Relaxed structures from a DFT study of an adatom of Bi on free-standing monolayer 1T-SnS2

They can include metastable forms and reference structures, such as a clean host or a free molecule. Learned potentials proposed many of the starting structures, and made any amorphous part.

A slab (BiS72Sn36, charge +2, net moment 1 μB), relaxed in r2SCAN+rVV10:
109
Lattice="21.931 0 0 -10.9655 18.9928 0 0 0 19" pbc="T T F"
S 3.749 4.274 7.011
S 9.139 13.611 7.013
S 1.802 1.082 7.127
S 5.483 1.055 7.112
S 9.141 1.052 7.132
S 12.796 1.052 7.145
S 7.346 4.221 7.098
S 10.975 4.217 7.124
S 14.611 4.227 7.129
S 1.82 7.377 7.128
S 5.502 7.399 7.095
S 9.154 7.378 7.104
S 12.801 7.381 7.124
S 16.453 7.386 7.145
S -3.652 10.549 7.147
S -0.003 10.548 7.142
S 7.31 10.53 7.096
S 10.983 10.522 7.098
S 3.656 10.552 7.123
S 14.625 10.551 7.133
S -5.486 13.723 7.142
S -1.829 13.718 7.147
S 1.829 13.723 7.142
S 5.488 13.73 7.129
S 12.794 13.717 7.114
S -7.33 16.894 7.132
S -3.662 16.883 7.141
S 0.004 16.881 7.147
S 10.93 16.892 7.128
S 16.452 1.058 7.171
S 20.084 1.066 7.246
S -0.018 4.159 7.207
S 18.276 4.217 7.17
S -1.823 7.365 7.162
S 3.676 16.89 7.163
S 7.355 16.929 7.209
Sn 2.004 3.269 8.417
Sn 9.137 15.624 8.42
Sn -10.939 18.978 8.548
Sn 3.687 0 8.586
Sn 14.587 -0.001 8.629
Sn 5.545 3.175 8.552
Sn 9.155 3.165 8.592
Sn 12.776 3.168 8.605
Sn 16.386 3.202 8.604
Sn 7.332 6.335 8.569
Sn 10.972 6.328 8.592
Sn 14.61 6.346 8.605
Sn -3.671 6.362 8.629
Sn 0.009 6.357 8.63
Sn 3.691 6.377 8.56
Sn -5.482 9.505 8.609
Sn -1.825 9.507 8.617
Sn 1.83 9.508 8.595
Sn 5.489 9.494 8.578
Sn 9.146 9.477 8.57
Sn 12.802 9.483 8.593
Sn 7.289 12.609 8.561
Sn 10.989 12.604 8.554
Sn -7.299 12.653 8.598
Sn -3.65 12.663 8.614
Sn -0.002 12.664 8.612
Sn 3.647 12.655 8.596
Sn -9.122 15.801 8.587
Sn -5.473 15.822 8.608
Sn -1.825 15.824 8.614
Sn 1.82 15.821 8.618
Sn 5.465 15.808 8.631
Sn -3.641 18.989 8.597
Sn -0.007 18.988 8.609
Sn 18.201 0.037 8.671
Sn 20.034 3.212 8.67
S 3.627 2.146 9.999
S 1.864 5.236 10.017
S 5.484 5.272 10.019
S 7.315 8.439 10.041
S 9.142 11.608 10.02
S 7.363 14.761 10.019
S 10.922 14.78 10
S -9.173 17.959 10.046
S 7.303 2.112 10.056
S 10.96 2.108 10.074
S 14.609 2.114 10.084
S 18.224 2.141 10.147
S -1.822 5.291 10.113
S 9.137 5.276 10.053
S 12.793 5.276 10.068
S 16.44 5.285 10.083
S 0.016 8.443 10.086
S 3.663 8.439 10.054
S 10.965 8.443 10.053
S 14.621 8.448 10.074
S -3.652 8.452 10.09
S -5.485 11.614 10.078
S -1.823 11.608 10.084
S 1.834 11.603 10.072
S 5.489 11.602 10.055
S 12.789 11.613 10.057
S -7.326 14.781 10.069
S -3.661 14.776 10.082
S 0.001 14.769 10.084
S 3.662 14.758 10.086
S -5.498 17.948 10.069
S -1.835 17.937 10.078
S 1.821 17.93 10.09
S 5.473 17.927 10.114
S -0.058 2.083 10.192
S 9.134 18.003 10.194
Bi 20.643 0.746 11.989

A slab (BiS72Sn36, charge +2, net moment 1 μB), relaxed in r2SCAN+rVV10:
109
Lattice="21.931 0 0 -10.9655 18.9928 0 0 0 19" pbc="T T F"
S 16.294 1.145 7.224
S 20.261 1.145 7.226
S 7.312 16.703 7.224
S 1.89 1.08 7.326
S 12.733 1.079 7.322
S 3.688 4.239 7.344
S 10.934 4.239 7.341
S 0.053 4.261 7.327
S 14.57 4.261 7.323
S 7.311 10.514 7.341
S 5.474 13.651 7.322
S 9.149 13.651 7.322
S 5.499 1.052 7.373
S 9.124 1.052 7.371
S 7.311 4.222 7.356
S 18.278 4.165 7.423
S -1.837 7.38 7.401
S 1.833 7.4 7.374
S 5.485 7.384 7.357
S 9.137 7.384 7.355
S 12.789 7.4 7.371
S 16.461 7.38 7.399
S 3.646 10.539 7.372
S 10.977 10.539 7.37
S -3.654 10.551 7.416
S -0.004 10.553 7.404
S 14.627 10.554 7.402
S -5.481 13.716 7.415
S -1.827 13.716 7.415
S 1.828 13.729 7.398
S 12.795 13.729 7.398
S -7.32 16.876 7.399
S -3.654 16.877 7.403
S 0.011 16.875 7.398
S 3.705 16.91 7.421
S 10.918 16.911 7.422
Sn 18.277 0 8.307
Sn 3.696 0.002 8.842
Sn 10.927 0.002 8.84
Sn 0.105 0.069 8.762
Sn 14.518 0.069 8.759
Sn -1.715 3.22 8.763
Sn 1.895 3.204 8.8
Sn 5.503 3.172 8.832
Sn 9.12 3.172 8.83
Sn 12.727 3.204 8.796
Sn 16.337 3.221 8.76
Sn 3.671 6.343 8.832
Sn 7.311 6.33 8.829
Sn 10.951 6.343 8.829
Sn 0.023 6.363 8.844
Sn 14.6 6.364 8.84
Sn 5.48 9.476 8.83
Sn 9.142 9.476 8.829
Sn 3.639 12.626 8.84
Sn 7.311 12.584 8.795
Sn 10.984 12.626 8.839
Sn 5.492 15.702 8.759
Sn 9.131 15.702 8.76
Sn 7.311 -0.001 8.855
Sn -3.654 6.353 8.88
Sn -5.481 9.504 8.875
Sn -1.828 9.504 8.877
Sn 1.828 9.496 8.856
Sn 12.794 9.496 8.853
Sn -7.301 12.658 8.875
Sn -3.654 12.661 8.889
Sn -0.007 12.658 8.876
Sn -9.117 15.815 8.878
Sn -5.475 15.822 8.875
Sn -1.833 15.822 8.875
Sn 1.809 15.815 8.878
S 0.008 2.114 10.257
S 3.656 2.12 10.295
S 7.312 2.114 10.312
S 10.968 2.12 10.293
S 14.614 2.114 10.254
S 18.276 2.112 10.307
S -1.813 5.242 10.3
S 16.435 5.242 10.298
S 1.837 5.27 10.296
S 5.486 5.276 10.299
S 9.138 5.276 10.297
S 12.786 5.269 10.292
S 0.004 8.437 10.333
S 3.661 8.439 10.312
S 7.312 8.44 10.297
S 10.962 8.439 10.31
S 14.618 8.436 10.33
S 1.834 11.607 10.331
S 5.494 11.602 10.292
S 9.13 11.602 10.292
S 12.788 11.606 10.33
S -7.315 14.775 10.349
S 0.007 14.776 10.349
S 3.692 14.777 10.296
S 7.311 14.763 10.253
S 10.931 14.776 10.297
S -5.484 17.942 10.331
S -1.823 17.942 10.331
S 5.483 17.937 10.305
S 9.141 17.936 10.307
S -9.159 17.965 10.298
S 1.851 17.966 10.296
S -3.655 8.434 10.351
S -5.485 11.604 10.351
S -1.823 11.605 10.352
S -3.654 14.776 10.351
Bi 18.277 -0.001 11.776

A slab (BiS72Sn36, net moment 1 μB), relaxed in r2SCAN+rVV10:
109
Lattice="21.931 0 0 -10.9655 18.9928 0 0 0 19" pbc="T T F"
S 5.476 1.068 7.592
S 9.139 1.06 7.578
S 12.805 1.058 7.642
S 16.342 1.112 7.649
S 3.65 4.223 7.631
S 7.297 4.229 7.603
S 10.971 4.224 7.598
S 14.619 4.221 7.642
S -1.826 7.376 7.607
S 1.834 7.38 7.616
S 5.479 7.38 7.62
S 9.127 7.386 7.602
S 12.785 7.377 7.578
S 16.456 7.382 7.589
S 0.015 10.549 7.577
S 3.659 10.549 7.61
S -3.654 10.553 7.559
S 7.311 10.557 7.624
S 10.948 10.551 7.588
S 14.624 10.552 7.553
S -5.48 13.711 7.551
S -1.821 13.715 7.557
S 1.836 13.713 7.599
S 12.789 13.723 7.591
S -7.323 16.885 7.593
S -3.648 16.889 7.553
S 0.005 16.884 7.583
S 1.815 1.048 7.671
S 20.217 1.122 7.68
S -0.013 4.218 7.679
S 18.296 4.213 7.709
S 5.49 13.723 7.667
S 9.133 13.714 7.661
S 7.304 16.758 7.66
S 3.683 16.893 7.697
S 10.965 16.899 7.711
Sn 18.272 -0.002 8.598
Sn -5.484 9.51 9.027
Sn -1.827 9.51 9.043
Sn 12.796 9.498 9.037
Sn -7.299 12.653 9.025
Sn -3.654 12.662 9.016
Sn -0.008 12.657 9.039
Sn -5.47 15.821 9.025
Sn -1.836 15.823 9.023
Sn -3.655 18.989 9.037
Sn 1.848 3.177 9.133
Sn 5.487 3.17 9.083
Sn 9.129 3.171 9.065
Sn 12.766 3.183 9.095
Sn 3.66 6.332 9.099
Sn 7.308 6.33 9.081
Sn 10.955 6.335 9.064
Sn -3.657 6.377 9.101
Sn 0.015 6.369 9.096
Sn 14.602 6.372 9.06
Sn 1.825 9.498 9.069
Sn 5.483 9.487 9.094
Sn 9.136 9.486 9.078
Sn 3.632 12.629 9.087
Sn 7.312 12.631 9.122
Sn 10.991 12.626 9.072
Sn -9.098 15.803 9.096
Sn 1.794 15.809 9.093
Sn -7.269 18.986 9.077
Sn -0.04 18.99 9.058
Sn -1.799 3.256 9.218
Sn 16.411 3.259 9.192
Sn 9.201 15.75 9.206
Sn 5.426 15.757 9.2
Sn -10.872 18.972 9.216
Sn 3.564 18.98 9.187
S 7.309 2.098 10.526
S 10.951 2.108 10.538
S 9.135 5.281 10.537
S 12.782 5.294 10.539
S 10.969 8.44 10.526
S -3.668 8.483 10.529
S 0.004 8.473 10.54
S 14.617 8.469 10.511
S -5.475 11.611 10.492
S -1.838 11.621 10.502
S 1.801 11.591 10.535
S 12.819 11.588 10.514
S -7.276 14.745 10.521
S -3.648 14.763 10.49
S -0.042 14.755 10.523
S -5.449 17.928 10.516
S -1.855 17.927 10.508
S -0.011 2.106 10.645
S 3.684 2.1 10.566
S 14.595 2.112 10.61
S 1.833 5.299 10.579
S 5.491 5.274 10.555
S -1.791 5.386 10.603
S 16.395 5.396 10.583
S 3.643 8.442 10.554
S 7.319 8.43 10.552
S 5.473 11.596 10.569
S 9.153 11.586 10.558
S 3.595 14.682 10.592
S 11.05 14.669 10.591
S 7.296 14.758 10.63
S -9.016 17.915 10.594
S 1.712 17.939 10.577
S 5.048 17.694 10.847
S 18.268 2.631 10.883
S 9.591 17.674 10.893
Bi 18.314 0.017 11.449

A slab (BiS72Sn36, net moment 1 μB), relaxed in r2SCAN+rVV10:
109
Lattice="21.931 0 0 -10.9655 18.9928 0 0 0 19" pbc="T T F"
S 1.858 1.055 7.088
S 5.496 1.058 7.142
S 3.707 4.253 7.121
S 9.134 13.653 7.123
S 12.796 13.702 7.144
S -7.309 16.88 7.136
S 10.978 16.853 7.09
S 9.141 1.046 7.162
S 12.781 1.05 7.168
S 16.419 1.029 7.154
S 20.044 1.087 7.174
S -0.031 4.229 7.195
S 7.323 4.224 7.154
S 10.97 4.219 7.162
S 14.605 4.228 7.158
S 18.282 4.256 7.153
S -1.819 7.387 7.185
S 1.827 7.39 7.178
S 5.489 7.39 7.166
S 9.141 7.383 7.161
S 12.795 7.381 7.162
S 16.445 7.396 7.166
S 7.309 10.542 7.167
S 10.967 10.536 7.155
S -3.654 10.556 7.174
S 0.005 10.555 7.182
S 3.65 10.554 7.18
S 14.628 10.551 7.161
S -5.475 13.708 7.16
S -1.825 13.714 7.175
S 1.827 13.709 7.183
S 5.478 13.714 7.181
S -3.644 16.878 7.16
S -0.003 16.877 7.176
S 3.658 16.873 7.188
S 7.286 16.902 7.198
Sn -10.93 18.97 8.443
Sn 18.202 0.028 8.627
Sn 1.923 3.214 8.553
Sn 5.513 3.163 8.615
Sn 9.145 3.161 8.629
Sn 12.784 3.162 8.633
Sn 16.418 3.182 8.619
Sn 20.042 3.213 8.625
Sn 7.318 6.33 8.63
Sn 10.968 6.328 8.631
Sn 14.618 6.338 8.632
Sn -3.666 6.355 8.643
Sn 3.667 6.352 8.635
Sn -5.484 9.503 8.635
Sn -1.827 9.501 8.647
Sn 1.827 9.5 8.647
Sn 5.483 9.494 8.642
Sn 9.141 9.487 8.631
Sn 12.799 9.489 8.629
Sn 7.297 12.638 8.637
Sn 10.982 12.634 8.617
Sn -7.304 12.659 8.624
Sn -3.654 12.662 8.637
Sn -0.001 12.661 8.648
Sn 3.65 12.657 8.649
Sn 9.143 15.717 8.555
Sn -9.126 15.813 8.598
Sn -5.479 15.824 8.621
Sn -1.828 15.824 8.638
Sn -7.293 18.988 8.596
Sn -3.651 18.987 8.623
Sn -0.008 18.988 8.637
Sn 3.627 18.989 8.645
Sn 0.004 6.344 8.659
Sn 1.822 15.822 8.65
Sn 5.472 15.816 8.662
S -9.164 17.951 10.037
S -0.054 2.112 10.112
S 3.688 2.097 10.069
S 7.311 2.109 10.092
S 10.964 2.108 10.101
S 14.592 2.109 10.102
S 18.237 2.132 10.122
S -1.838 5.298 10.119
S 1.849 5.291 10.099
S 5.488 5.268 10.087
S 9.139 5.276 10.096
S 12.792 5.275 10.097
S 16.434 5.299 10.101
S 0.009 8.443 10.121
S 3.659 8.438 10.112
S 7.32 8.434 10.102
S 10.964 8.437 10.097
S 14.621 8.442 10.101
S -3.668 8.45 10.113
S -5.486 11.612 10.102
S -1.831 11.612 10.113
S 1.828 11.604 10.118
S 5.486 11.601 10.114
S 9.146 11.603 10.089
S 12.794 11.605 10.092
S 7.308 14.744 10.102
S 10.993 14.748 10.071
S -7.326 14.776 10.085
S -3.658 14.772 10.101
S -0.008 14.77 10.114
S 3.657 14.761 10.124
S -5.495 17.947 10.085
S -1.836 17.935 10.103
S 1.812 17.942 10.115
S 5.457 17.934 10.121
S 9.108 17.982 10.113
Bi 20.761 0.674 11.912

A slab (BiS72Sn36, net moment 1 μB), relaxed in r2SCAN+rVV10:
109
Lattice="21.931 0 0 -10.9655 18.9928 0 0 0 19" pbc="T T F"
S -3.656 10.544 7.545
S -0.004 10.54 7.544
S -5.484 13.718 7.543
S -1.836 13.713 7.538
S -3.663 16.878 7.541
S 5.473 1.06 7.569
S 9.144 1.064 7.569
S 3.646 4.212 7.592
S 7.315 4.223 7.573
S 10.972 4.21 7.596
S -1.829 7.375 7.588
S 1.825 7.377 7.573
S 5.489 7.39 7.575
S 9.135 7.387 7.578
S 12.795 7.379 7.58
S 16.448 7.371 7.592
S 14.612 10.542 7.551
S 3.665 10.552 7.572
S 7.307 10.56 7.598
S 10.96 10.554 7.58
S 1.831 13.726 7.581
S 12.781 13.726 7.59
S -7.32 16.883 7.585
S 0.008 16.879 7.579
S 1.821 1.059 7.653
S 12.797 1.051 7.652
S 16.342 1.125 7.676
S 20.203 1.116 7.671
S -0.003 4.207 7.657
S 14.637 4.203 7.666
S 18.264 4.185 7.717
S 5.48 13.73 7.655
S 9.137 13.742 7.666
S 7.315 16.753 7.681
S 3.661 16.878 7.705
S 10.936 16.879 7.715
Sn 18.273 -0.001 8.61
Sn 5.493 3.172 9.048
Sn 9.131 3.17 9.05
Sn 3.666 6.336 9.05
Sn 7.312 6.332 9.042
Sn -5.484 9.504 9.022
Sn -1.828 9.505 9.019
Sn 1.824 9.497 9.027
Sn 12.795 9.497 9.033
Sn -7.302 12.654 9.021
Sn -3.657 12.659 9
Sn -0.014 12.652 9.014
Sn -5.473 15.821 9.016
Sn -1.843 15.819 9.013
Sn -3.656 18.989 9.024
Sn 1.859 3.182 9.104
Sn 12.767 3.176 9.108
Sn 10.958 6.333 9.055
Sn -3.654 6.368 9.099
Sn 0.019 6.367 9.066
Sn 14.604 6.364 9.072
Sn 5.484 9.489 9.052
Sn 9.136 9.489 9.056
Sn 3.627 12.627 9.061
Sn 7.308 12.636 9.11
Sn 10.988 12.63 9.071
Sn -9.101 15.808 9.096
Sn 1.784 15.802 9.086
Sn -7.267 18.989 9.063
Sn -0.046 18.986 9.059
Sn 16.417 3.247 9.223
Sn -1.79 3.25 9.209
Sn 5.415 15.752 9.209
Sn 9.198 15.759 9.224
Sn -10.869 18.981 9.207
Sn 3.553 18.972 9.205
S 3.683 2.114 10.538
S 7.314 2.109 10.506
S 10.933 2.107 10.539
S 1.844 5.294 10.54
S 5.497 5.281 10.514
S 9.126 5.276 10.516
S 12.782 5.295 10.547
S 3.655 8.449 10.508
S 7.307 8.432 10.516
S 10.972 8.447 10.513
S -3.65 8.489 10.518
S 0.005 8.474 10.506
S 14.612 8.472 10.511
S -5.471 11.61 10.483
S -1.841 11.606 10.48
S 1.803 11.582 10.504
S 5.462 11.58 10.542
S 9.153 11.584 10.547
S 12.815 11.582 10.51
S -7.266 14.756 10.516
S -3.659 14.76 10.478
S -0.04 14.752 10.51
S -5.453 17.924 10.503
S -1.859 17.925 10.501
S 0.029 2.131 10.628
S 14.612 2.121 10.634
S -1.769 5.384 10.592
S 16.397 5.378 10.596
S 3.567 14.671 10.583
S 11.037 14.678 10.595
S 7.313 14.77 10.637
S -9.008 17.925 10.589
S 1.691 17.911 10.582
S 18.283 2.605 10.876
S 5.012 17.666 10.899
S 9.582 17.69 10.887
Bi 7.275 18.95 11.462

A slab (BiS72Sn36, net moment 3 μB), relaxed in r2SCAN+rVV10:
109
Lattice="21.931 0 0 -10.9655 18.9928 0 0 0 19" pbc="T T F"
S 5.496 1.063 6.947
S 16.435 1.063 6.947
S 10.966 10.535 6.946
S 1.807 1.072 6.954
S 9.139 1.055 6.958
S 12.792 1.055 6.958
S 20.126 1.072 6.954
S 0 4.226 6.971
S 3.656 4.226 6.961
S 7.311 4.222 6.958
S 10.966 4.22 6.957
S 14.621 4.222 6.958
S 18.276 4.226 6.961
S -1.827 7.39 6.969
S 1.828 7.39 6.968
S 5.48 7.389 6.962
S 9.137 7.385 6.958
S 12.794 7.385 6.958
S 16.452 7.388 6.963
S 7.306 10.549 6.96
S 14.626 10.549 6.961
S -3.652 10.551 6.969
S 0 10.552 6.971
S 3.652 10.55 6.968
S -5.478 13.715 6.972
S -1.824 13.715 6.969
S 1.825 13.715 6.969
S 5.479 13.715 6.971
S 9.113 13.727 6.953
S 12.819 13.727 6.953
S -7.306 16.855 6.954
S -3.65 16.88 6.961
S 0.001 16.878 6.963
S 3.651 16.88 6.961
S 7.307 16.855 6.953
S 10.966 16.883 6.999
Sn 0.001 0.025 8.423
Sn 3.681 0.015 8.393
Sn 10.966 -0.001 8.426
Sn 18.25 0.015 8.392
Sn -1.831 3.174 8.432
Sn 1.832 3.174 8.432
Sn 5.485 3.173 8.426
Sn 9.139 3.166 8.424
Sn 12.793 3.166 8.424
Sn 16.447 3.173 8.425
Sn -3.655 6.334 8.431
Sn 0 6.335 8.437
Sn 3.655 6.334 8.43
Sn 7.31 6.332 8.425
Sn 10.966 6.33 8.423
Sn 14.622 6.331 8.426
Sn -5.48 9.495 8.431
Sn -1.827 9.497 8.436
Sn 1.828 9.497 8.435
Sn 5.481 9.495 8.43
Sn 9.133 9.491 8.425
Sn 12.799 9.491 8.425
Sn 10.966 12.631 8.39
Sn -7.305 12.655 8.432
Sn -3.652 12.66 8.437
Sn 0 12.662 8.436
Sn 3.653 12.66 8.436
Sn 7.306 12.654 8.431
Sn -9.115 15.815 8.421
Sn -5.474 15.827 8.432
Sn -1.825 15.826 8.431
Sn 1.826 15.826 8.431
Sn 5.475 15.827 8.433
Sn 9.116 15.815 8.42
Sn -3.648 18.99 8.426
Sn 3.648 18.991 8.426
S 0.001 2.117 9.904
S 3.663 2.126 9.89
S 7.311 2.111 9.888
S 10.966 2.113 9.89
S 14.621 2.111 9.888
S 18.269 2.125 9.889
S -1.831 5.277 9.901
S 1.832 5.277 9.901
S 5.486 5.277 9.893
S 9.14 5.275 9.89
S 12.791 5.275 9.89
S 16.446 5.277 9.894
S -3.656 8.441 9.9
S 0 8.444 9.903
S 3.657 8.441 9.899
S 7.311 8.439 9.893
S 10.966 8.44 9.887
S 14.621 8.438 9.894
S -5.484 11.603 9.901
S -1.825 11.606 9.903
S 1.826 11.606 9.903
S 5.485 11.603 9.901
S 9.13 11.593 9.888
S 12.802 11.593 9.888
S -7.306 14.769 9.905
S -3.652 14.775 9.901
S 0.001 14.773 9.9
S 3.653 14.775 9.901
S 7.307 14.769 9.904
S 10.965 14.768 9.919
S -9.132 17.94 9.917
S -5.466 17.936 9.89
S -1.825 17.939 9.894
S 1.826 17.939 9.894
S 5.467 17.936 9.889
S 9.133 17.939 9.918
Bi 10.955 16.858 12.054

A slab (BiS72Sn36, charge +1), relaxed in r2SCAN+rVV10:
109
Lattice="21.931 0 0 -10.9655 18.9928 0 0 0 19" pbc="T T F"
S -3.656 10.55 7.548
S 0.002 10.553 7.541
S -1.825 13.72 7.549
S 5.479 1.058 7.567
S 9.144 1.059 7.567
S -0.01 4.202 7.644
S 3.648 4.214 7.576
S 7.312 4.219 7.558
S 10.976 4.216 7.581
S 14.633 4.205 7.65
S -1.837 7.377 7.577
S 1.831 7.38 7.556
S 5.485 7.388 7.555
S 9.142 7.389 7.561
S 12.792 7.382 7.568
S 16.457 7.378 7.583
S 3.665 10.555 7.561
S 7.314 10.564 7.583
S 10.961 10.556 7.573
S 14.619 10.553 7.553
S -5.487 13.719 7.556
S 1.834 13.731 7.583
S 12.79 13.73 7.596
S -7.323 16.878 7.593
S -3.655 16.883 7.552
S 0.014 16.88 7.586
S 1.809 1.05 7.652
S 12.815 1.053 7.652
S 16.338 1.119 7.672
S 20.217 1.118 7.672
S 18.277 4.193 7.711
S 5.495 13.736 7.654
S 9.133 13.736 7.66
S 7.313 16.752 7.678
S 3.681 16.896 7.717
S 10.944 16.894 7.724
Sn 18.277 0 8.605
Sn 5.493 3.172 9.035
Sn 9.13 3.172 9.037
Sn 3.667 6.336 9.029
Sn 7.312 6.331 9.022
Sn 10.957 6.336 9.039
Sn 0.02 6.37 9.048
Sn -5.483 9.51 9.022
Sn -1.825 9.509 9.014
Sn 1.827 9.498 9.013
Sn 5.485 9.486 9.034
Sn 9.138 9.486 9.041
Sn 12.797 9.498 9.028
Sn -7.298 12.654 9.03
Sn -3.654 12.662 9.012
Sn -0.009 12.654 9.017
Sn -5.47 15.822 9.028
Sn -1.838 15.822 9.023
Sn -3.654 18.99 9.024
Sn 1.86 3.184 9.088
Sn 12.764 3.184 9.093
Sn -3.654 6.377 9.087
Sn 14.604 6.371 9.058
Sn 3.632 12.626 9.056
Sn 7.312 12.626 9.098
Sn 10.992 12.627 9.069
Sn -9.097 15.804 9.103
Sn 1.789 15.804 9.093
Sn -7.266 18.989 9.062
Sn -0.042 18.989 9.059
Sn -1.79 3.255 9.2
Sn 16.413 3.255 9.202
Sn 5.425 15.751 9.208
Sn 9.198 15.751 9.214
Sn -10.869 18.98 9.209
Sn 3.561 18.98 9.206
S 3.682 2.119 10.528
S 7.311 2.109 10.496
S 10.941 2.117 10.53
S 1.846 5.297 10.521
S 5.49 5.281 10.494
S 9.131 5.28 10.498
S 12.777 5.295 10.53
S 3.652 8.442 10.489
S 7.309 8.432 10.498
S 10.969 8.442 10.5
S -3.651 8.483 10.512
S 0.01 8.473 10.493
S 14.615 8.473 10.505
S -5.473 11.609 10.49
S -1.83 11.608 10.483
S 1.804 11.581 10.497
S 5.474 11.58 10.529
S 9.146 11.581 10.537
S 12.819 11.582 10.511
S -0.035 14.749 10.516
S -7.271 14.751 10.525
S -3.652 14.765 10.49
S -5.448 17.93 10.507
S -1.858 17.929 10.504
S 0.015 2.122 10.617
S 14.609 2.119 10.618
S -1.779 5.386 10.574
S 16.405 5.385 10.578
S 3.585 14.677 10.582
S 11.037 14.679 10.592
S 7.31 14.756 10.625
S -9.019 17.926 10.588
S 1.712 17.923 10.582
S 18.278 2.631 10.875
S 5.035 17.679 10.879
S 9.587 17.682 10.883
Bi 18.276 0.004 11.459

A slab (BiS72Sn36, charge +1), relaxed in r2SCAN+rVV10:
109
Lattice="21.931 0 0 -10.9655 18.9928 0 0 0 19" pbc="T T F"
S 1.833 1.098 7.059
S 5.496 1.071 7.111
S 7.342 4.231 7.145
S 3.72 4.269 7.085
S 10.972 10.522 7.149
S 9.128 13.637 7.095
S -5.484 13.713 7.133
S 12.784 13.699 7.115
S -7.313 16.884 7.083
S -3.649 16.887 7.134
S 10.929 16.854 7.064
S 16.433 1.035 7.181
S 9.148 1.059 7.156
S 12.794 1.052 7.179
S 20.055 1.079 7.184
S -0.004 4.195 7.217
S 10.978 4.219 7.171
S 14.62 4.221 7.174
S 18.283 4.242 7.173
S -1.819 7.38 7.18
S 1.829 7.387 7.169
S 5.5 7.399 7.157
S 9.151 7.381 7.165
S 12.801 7.377 7.17
S 16.45 7.388 7.171
S -3.652 10.549 7.16
S 7.31 10.535 7.163
S 14.621 10.544 7.154
S 0.004 10.553 7.167
S 3.661 10.553 7.172
S -1.824 13.718 7.155
S 1.831 13.717 7.175
S 5.485 13.719 7.183
S 0.007 16.882 7.168
S 3.666 16.879 7.195
S 7.332 16.897 7.229
Sn -10.942 18.98 8.413
Sn 3.671 -0.001 8.54
Sn 1.954 3.237 8.505
Sn 9.14 15.682 8.515
Sn -9.129 15.815 8.543
Sn 5.526 3.175 8.586
Sn 9.152 3.164 8.63
Sn 12.788 3.162 8.647
Sn 16.422 3.182 8.64
Sn 7.328 6.334 8.628
Sn 10.975 6.326 8.639
Sn 14.622 6.337 8.644
Sn -3.662 6.36 8.648
Sn 3.681 6.366 8.617
Sn -5.481 9.506 8.63
Sn -1.824 9.506 8.635
Sn 1.83 9.507 8.636
Sn 5.487 9.495 8.64
Sn 9.145 9.481 8.632
Sn 12.802 9.485 8.63
Sn 7.294 12.623 8.63
Sn 10.98 12.621 8.593
Sn -7.305 12.659 8.6
Sn -3.653 12.665 8.615
Sn -0.002 12.664 8.633
Sn 3.648 12.656 8.645
Sn -5.48 15.827 8.58
Sn -1.829 15.825 8.62
Sn 1.821 15.82 8.648
Sn -3.649 18.991 8.6
Sn -0.007 18.988 8.637
Sn 18.203 0.036 8.675
Sn 20.036 3.212 8.666
Sn 0.009 6.354 8.657
Sn 5.468 15.81 8.673
Sn 3.627 18.986 8.661
S 3.648 2.112 10.022
S -7.333 14.796 10.045
S 10.964 14.78 10.029
S -5.513 17.947 10.044
S -9.194 17.974 9.984
S -0.05 2.08 10.1
S 7.299 2.103 10.076
S 10.959 2.105 10.108
S 14.607 2.105 10.116
S -1.823 5.311 10.126
S 1.86 5.255 10.071
S 5.485 5.265 10.072
S 9.14 5.271 10.101
S 12.798 5.275 10.11
S 16.45 5.294 10.111
S 0.012 8.449 10.112
S 3.66 8.44 10.105
S 7.317 8.437 10.102
S 10.972 8.442 10.102
S -3.655 8.46 10.106
S 14.626 8.451 10.104
S -5.489 11.626 10.084
S -1.833 11.616 10.095
S 1.824 11.606 10.107
S 5.486 11.6 10.112
S 9.151 11.609 10.081
S 12.797 11.62 10.079
S -3.674 14.782 10.072
S -0.013 14.77 10.101
S 3.653 14.757 10.126
S 7.347 14.754 10.085
S -1.849 17.935 10.088
S 1.81 17.93 10.118
S 5.457 17.919 10.139
S 9.143 18.003 10.109
S 18.228 2.141 10.152
Bi 20.92 0.593 11.941
